Relaxed structures from a DFT study of AlMe2Cl adsorbed on TiN(111), with a full layer of O in the places of the next N

They can include metastable forms and reference structures, such as a clean host or a free molecule. Learned potentials proposed many of the starting structures, and made any amorphous part.

A slab (AlC2ClH6N36O24Ti48), relaxed in r2SCAN+rVV10 with the first 48 atoms held:
118
Lattice="10.3475 0 0 -5.1737 8.9612 0 0 0 30" pbc="T T F"
O 1.725 0 5
O 6.898 0 5
O -0.862 1.494 5
O 4.311 1.494 5
O 1.725 2.987 5
O 6.898 2.987 5
O -0.862 4.481 5
O 4.311 4.481 5
O -3.449 5.974 5
O 1.725 5.974 5
O -0.862 7.468 5
O 4.311 7.468 5
Ti 3.449 0 5.95
Ti 8.623 0 5.95
Ti 0.862 1.494 5.95
Ti 6.036 1.494 5.95
Ti -1.725 2.987 5.95
Ti 3.449 2.987 5.95
Ti 0.862 4.481 5.95
Ti 6.036 4.481 5.95
Ti -1.725 5.974 5.95
Ti 3.449 5.974 5.95
Ti -4.311 7.468 5.95
Ti 0.862 7.468 5.95
N 0 0 7.17
N 5.174 0 7.17
N 2.587 1.494 7.17
N 7.761 1.494 7.17
N 0 2.987 7.17
N 5.174 2.987 7.17
N -2.587 4.481 7.17
N 2.587 4.481 7.17
N 0 5.974 7.17
N 5.174 5.974 7.17
N -2.587 7.468 7.17
N 2.587 7.468 7.17
Ti 1.725 0 8.389
Ti 6.898 0 8.389
Ti -0.862 1.494 8.389
Ti 4.311 1.494 8.389
Ti 1.725 2.987 8.389
Ti 6.898 2.987 8.389
Ti -0.862 4.481 8.389
Ti 4.311 4.481 8.389
Ti -3.449 5.974 8.389
Ti 1.725 5.974 8.389
Ti -0.862 7.468 8.389
Ti 4.311 7.468 8.389
N 8.629 0.003 9.614
N 0.86 1.489 9.616
N 6.039 1.493 9.616
N -1.716 2.975 9.597
N 3.46 3 9.598
N 0.865 4.48 9.617
N 6.037 4.487 9.614
N -1.728 5.979 9.614
N 3.458 5.977 9.615
N -4.314 7.474 9.608
N 0.849 7.466 9.599
N -1.731 8.956 9.617
Ti 2.606 1.53 10.771
Ti 7.782 1.498 10.845
Ti -0.011 2.972 10.838
Ti 5.175 3.011 10.836
Ti -2.564 4.444 10.78
Ti 2.614 4.487 10.821
Ti -0.015 5.986 10.838
Ti 2.551 7.472 10.773
Ti -0.014 8.945 10.818
Ti 5.21 6.016 10.88
Ti -2.637 7.461 10.874
Ti -5.151 8.928 10.891
N 1.754 0.052 12.016
N -3.418 5.926 12.012
N 4.253 7.472 12.015
N -0.857 1.488 12.064
N 4.31 1.505 12.051
N 1.733 2.99 12.06
N 6.906 2.985 12.063
N -0.86 4.475 12.064
N 4.306 4.48 12.052
N 1.717 5.981 12.055
N -0.855 7.473 12.051
N 1.72 8.958 12.064
Ti 3.408 0.011 13.202
Ti 0.875 1.46 13.238
Ti 6.041 4.518 13.188
Ti -1.754 5.998 13.19
Ti 3.472 6.019 13.203
Ti 3.486 8.94 13.241
Ti -1.696 2.96 13.276
Ti 6.054 1.505 13.352
Ti 3.444 2.987 13.37
Ti 0.858 4.489 13.358
Ti 0.882 7.489 13.367
O 5.181 0.003 14.217
O 2.596 1.494 14.235
O 7.748 1.497 14.235
O 0.006 3.003 14.233
O 5.163 2.976 14.213
O 2.58 4.471 14.22
O 0.011 5.979 14.211
O 2.587 7.46 14.238
O 5.173 5.979 14.32
O -2.584 7.475 14.319
O -2.608 4.519 14.419
O -5.17 8.96 14.421
Ti -4.29 7.439 14.916
Al 7.735 4.511 16.261
H 6.599 2.272 16.726
H 5.395 3.554 16.738
H -0.116 4.288 16.736
H -0.563 5.988 16.747
C 6.42 3.31 17.024
C -0.9 4.99 17.032
Cl -3.862 6.722 17.043
H 6.482 3.355 18.116
H -0.975 4.96 18.123

A slab (AlC2ClH6N36O24Ti48), relaxed in r2SCAN+rVV10 with the first 48 atoms held:
118
Lattice="10.3475 0 0 -5.1737 8.9612 0 0 0 30" pbc="T T F"
O 1.725 0 5
O 6.898 0 5
O -0.862 1.494 5
O 4.311 1.494 5
O 1.725 2.987 5
O 6.898 2.987 5
O -0.862 4.481 5
O 4.311 4.481 5
O -3.449 5.974 5
O 1.725 5.974 5
O -0.862 7.468 5
O 4.311 7.468 5
Ti 3.449 0 5.95
Ti 8.623 0 5.95
Ti 0.862 1.494 5.95
Ti 6.036 1.494 5.95
Ti -1.725 2.987 5.95
Ti 3.449 2.987 5.95
Ti 0.862 4.481 5.95
Ti 6.036 4.481 5.95
Ti -1.725 5.974 5.95
Ti 3.449 5.974 5.95
Ti -4.311 7.468 5.95
Ti 0.862 7.468 5.95
N 0 0 7.17
N 5.174 0 7.17
N 2.587 1.494 7.17
N 7.761 1.494 7.17
N 0 2.987 7.17
N 5.174 2.987 7.17
N -2.587 4.481 7.17
N 2.587 4.481 7.17
N 0 5.974 7.17
N 5.174 5.974 7.17
N -2.587 7.468 7.17
N 2.587 7.468 7.17
Ti 1.725 0 8.389
Ti 6.898 0 8.389
Ti -0.862 1.494 8.389
Ti 4.311 1.494 8.389
Ti 1.725 2.987 8.389
Ti 6.898 2.987 8.389
Ti -0.862 4.481 8.389
Ti 4.311 4.481 8.389
Ti -3.449 5.974 8.389
Ti 1.725 5.974 8.389
Ti -0.862 7.468 8.389
Ti 4.311 7.468 8.389
N 3.45 0.007 9.616
N 8.628 0.004 9.613
N 0.871 1.494 9.607
N 6.02 1.494 9.599
N -1.719 2.987 9.613
N 3.448 2.982 9.618
N 0.862 4.473 9.617
N 6.033 4.481 9.616
N -1.719 5.963 9.598
N 3.454 5.989 9.598
N -4.313 7.476 9.614
N 0.859 7.472 9.616
Ti 7.719 1.496 10.779
Ti 5.166 2.968 10.846
Ti -2.571 4.476 10.835
Ti 2.611 4.513 10.771
Ti -0.006 5.955 10.815
Ti 5.166 6 10.818
Ti -2.566 7.44 10.772
Ti 2.604 7.48 10.835
Ti 5.168 0.022 10.853
Ti 0.02 0.051 10.876
Ti 2.548 1.497 10.893
Ti 0.022 2.942 10.869
N 9.434 1.496 12.008
N 1.754 3.037 12.019
N -0.861 4.496 12.042
N 4.312 7.459 12.046
N -3.417 8.914 12.018
N 6.89 0.007 12.068
N 4.309 1.496 12.075
N 6.89 2.984 12.065
N 4.308 4.488 12.061
N -3.44 5.971 12.052
N 1.733 5.98 12.05
N -0.862 7.464 12.066
Ti 8.649 0.021 13.177
Ti -1.693 2.98 13.17
Ti 3.409 2.973 13.248
Ti 0.894 4.457 13.194
Ti -4.283 7.502 13.196
Ti 3.404 0.03 13.25
Ti 6.003 1.506 13.303
Ti 6.047 4.48 13.355
Ti -1.718 6.006 13.362
Ti 3.454 5.965 13.373
Ti 0.863 7.492 13.37
O 5.187 3.006 14.24
O -2.587 4.495 14.205
O 2.579 4.49 14.237
O -0.003 5.983 14.217
O 5.169 5.962 14.219
O 2.584 7.448 14.205
O -2.598 7.462 14.239
O 0.008 8.949 14.238
O -0.018 3.02 14.323
O 5.161 8.938 14.318
O 2.571 1.497 14.43
O 7.869 1.504 14.424
Ti 0.781 1.497 14.869
Al 8.267 1.6 16.219
H 6.738 3.561 16.751
H -1.94 4.107 16.765
C 0.1 1.495 16.887
H 0.754 0.604 16.971
H 0.704 2.405 17.049
C 7.754 3.277 17.038
Cl 2.436 8.747 17.105
H -0.493 1.411 17.8
H 7.769 3.178 18.127

A slab (AlC2ClH6N36O24Ti48), relaxed in rev-vdW-DF2 with the first 48 atoms held:
118
Lattice="10.362 0 0 -5.181 8.9737 0 0 0 30.042" pbc="T T F"
O 1.727 0 5.007
O 6.908 0 5.007
O -0.863 1.496 5.007
O 4.317 1.496 5.007
O 1.727 2.991 5.007
O 6.908 2.991 5.007
O -0.863 4.487 5.007
O 4.317 4.487 5.007
O -3.454 5.982 5.007
O 1.727 5.982 5.007
O -0.863 7.479 5.007
O 4.317 7.479 5.007
Ti 3.454 0 5.958
Ti 8.635 0 5.958
Ti 0.863 1.496 5.958
Ti 6.045 1.496 5.958
Ti -1.727 2.991 5.958
Ti 3.454 2.991 5.958
Ti 0.863 4.487 5.958
Ti 6.045 4.487 5.958
Ti -1.727 5.982 5.958
Ti 3.454 5.982 5.958
Ti -4.317 7.479 5.958
Ti 0.863 7.479 5.958
N 0 0 7.18
N 5.181 0 7.18
N 2.591 1.496 7.18
N 7.772 1.496 7.18
N 0 2.991 7.18
N 5.181 2.991 7.18
N -2.591 4.487 7.18
N 2.591 4.487 7.18
N 0 5.982 7.18
N 5.181 5.982 7.18
N -2.591 7.479 7.18
N 2.591 7.479 7.18
Ti 1.727 0 8.401
Ti 6.908 0 8.401
Ti -0.863 1.496 8.401
Ti 4.317 1.496 8.401
Ti 1.727 2.991 8.401
Ti 6.908 2.991 8.401
Ti -0.863 4.487 8.401
Ti 4.317 4.487 8.401
Ti -3.454 5.982 8.401
Ti 1.727 5.982 8.401
Ti -0.863 7.479 8.401
Ti 4.317 7.479 8.401
N 8.641 0.003 9.627
N 0.861 1.491 9.629
N 6.046 1.495 9.629
N -1.719 2.979 9.609
N 3.465 3.005 9.611
N 0.867 4.487 9.629
N 6.045 4.494 9.627
N -1.73 5.988 9.627
N 3.463 5.986 9.628
N -4.32 7.485 9.621
N 0.85 7.476 9.612
N -1.733 8.968 9.63
Ti 2.609 1.531 10.79
Ti -2.568 4.452 10.798
Ti 2.615 4.492 10.837
Ti 2.555 7.483 10.791
Ti -0.012 8.959 10.834
Ti 7.79 1.501 10.857
Ti -0.01 2.979 10.851
Ti 5.183 3.012 10.85
Ti -0.013 5.994 10.852
Ti 5.215 6.022 10.891
Ti -2.638 7.472 10.886
Ti -5.159 8.943 10.902
N 1.753 0.048 12.035
N -3.426 5.939 12.03
N 4.264 7.483 12.034
N -0.858 1.49 12.077
N 4.316 1.507 12.067
N 1.735 2.994 12.075
N 6.914 2.989 12.076
N -0.861 4.483 12.077
N 4.314 4.486 12.068
N 1.721 5.99 12.07
N -0.857 7.482 12.067
N 1.723 8.971 12.079
Ti 3.413 0.011 13.222
Ti 6.052 4.523 13.207
Ti -1.756 6.003 13.209
Ti 3.476 6.028 13.222
Ti 0.877 1.466 13.256
Ti -1.7 2.963 13.289
Ti 3.486 8.952 13.258
Ti 6.062 1.505 13.362
Ti 3.451 2.994 13.386
Ti 0.859 4.494 13.366
Ti 0.879 7.496 13.383
O 5.186 0.002 14.245
O 5.172 2.983 14.242
O 2.585 4.479 14.248
O 0.008 5.987 14.239
O 2.598 1.496 14.261
O 7.761 1.501 14.261
O 0.003 3.007 14.26
O 5.182 5.986 14.346
O -2.589 7.482 14.347
O 2.591 7.471 14.264
O -0.001 0.006 14.444
O -2.607 4.519 14.445
Ti -4.301 7.455 14.955
Al -2.592 4.492 16.3
H 6.633 2.257 16.805
H 5.411 3.542 16.772
H -0.089 4.355 16.807
H -0.588 6.056 16.771
C 6.439 3.306 17.083
C -0.899 5.049 17.083
Cl -3.927 6.805 17.105
H 6.49 3.379 18.181
H -0.988 5.043 18.181

A slab (AlC2ClH6N36O24Ti48), relaxed in vdW-DF2 with the first 48 atoms held:
118
Lattice="10.6041 0 0 -5.3021 9.1834 0 0 0 30.744" pbc="T T F"
O 1.768 0 5.124
O 7.069 0 5.124
O -0.883 1.531 5.124
O 4.418 1.531 5.124
O 1.768 3.061 5.124
O 7.069 3.061 5.124
O -0.883 4.592 5.124
O 4.418 4.592 5.124
O -3.535 6.122 5.124
O 1.768 6.122 5.124
O -0.883 7.653 5.124
O 4.418 7.653 5.124
Ti 3.534 0 6.098
Ti 8.837 0 6.098
Ti 0.883 1.531 6.098
Ti 6.186 1.531 6.098
Ti -1.768 3.061 6.098
Ti 3.534 3.061 6.098
Ti 0.883 4.592 6.098
Ti 6.186 4.592 6.098
Ti -1.768 6.122 6.098
Ti 3.534 6.122 6.098
Ti -4.418 7.653 6.098
Ti 0.883 7.653 6.098
N 0 0 7.348
N 5.302 0 7.348
N 2.651 1.531 7.348
N 7.953 1.531 7.348
N 0 3.061 7.348
N 5.302 3.061 7.348
N -2.651 4.592 7.348
N 2.651 4.592 7.348
N 0 6.122 7.348
N 5.302 6.122 7.348
N -2.651 7.653 7.348
N 2.651 7.653 7.348
Ti 1.768 0 8.597
Ti 7.069 0 8.597
Ti -0.883 1.531 8.597
Ti 4.418 1.531 8.597
Ti 1.768 3.061 8.597
Ti 7.069 3.061 8.597
Ti -0.883 4.592 8.597
Ti 4.418 4.592 8.597
Ti -3.535 6.122 8.597
Ti 1.768 6.122 8.597
Ti -0.883 7.653 8.597
Ti 4.418 7.653 8.597
N -1.759 3.049 9.83
N 3.546 3.075 9.835
N -4.422 7.66 9.842
N 0.869 7.651 9.835
N 8.84 0.001 9.85
N 0.883 1.528 9.852
N 6.185 1.528 9.855
N 0.889 4.593 9.856
N 6.187 4.598 9.852
N -1.77 6.126 9.852
N 3.542 6.125 9.854
N -1.773 9.178 9.855
Ti 2.677 1.576 11.039
Ti -2.625 4.548 11.041
Ti 2.604 7.654 11.039
Ti 7.973 1.534 11.102
Ti -0.009 3.046 11.097
Ti 5.3 3.089 11.11
Ti 2.687 4.597 11.093
Ti -0.018 6.139 11.112
Ti -0.019 9.159 11.09
Ti 5.348 6.176 11.157
Ti -2.717 7.644 11.153
Ti -5.274 9.142 11.171
N 1.804 0.062 12.3
N -0.877 1.522 12.348
N 4.411 1.541 12.347
N -3.496 6.061 12.303
N 4.349 7.655 12.3
N 1.78 3.065 12.353
N 7.076 3.061 12.354
N -0.883 4.588 12.354
N 4.419 4.595 12.352
N 1.764 6.133 12.35
N -0.883 7.655 12.35
N 1.759 9.176 12.358
Ti 6.188 4.645 13.517
Ti -1.809 6.157 13.519
Ti 3.583 6.172 13.53
Ti -1.826 9.174 13.529
Ti 0.891 1.492 13.556
Ti -1.731 3.021 13.584
Ti 3.578 9.163 13.56
Ti 6.209 1.537 13.67
Ti 0.881 4.594 13.676
Ti 3.526 3.049 13.76
Ti 0.912 7.671 13.757
O 2.659 1.535 14.578
O 7.941 1.541 14.566
O 5.287 3.046 14.554
O 0.001 3.082 14.564
O 2.648 4.576 14.557
O 0.019 6.13 14.55
O 2.649 7.647 14.58
O 0.012 9.18 14.556
O 0.004 -0.001 14.738
O 5.322 6.149 14.686
O -2.678 7.652 14.686
O -2.649 4.592 14.768
Ti -4.417 7.658 15.341
Al -2.558 4.432 16.593
H 5.608 3.809 17.14
H -0.789 6.22 17.143
H 6.629 2.377 17.176
H -0.068 4.616 17.172
C 6.591 3.438 17.44
C -0.964 5.184 17.44
Cl -4.25 7.372 17.581
H 6.671 3.52 18.527
H -1.074 5.152 18.527
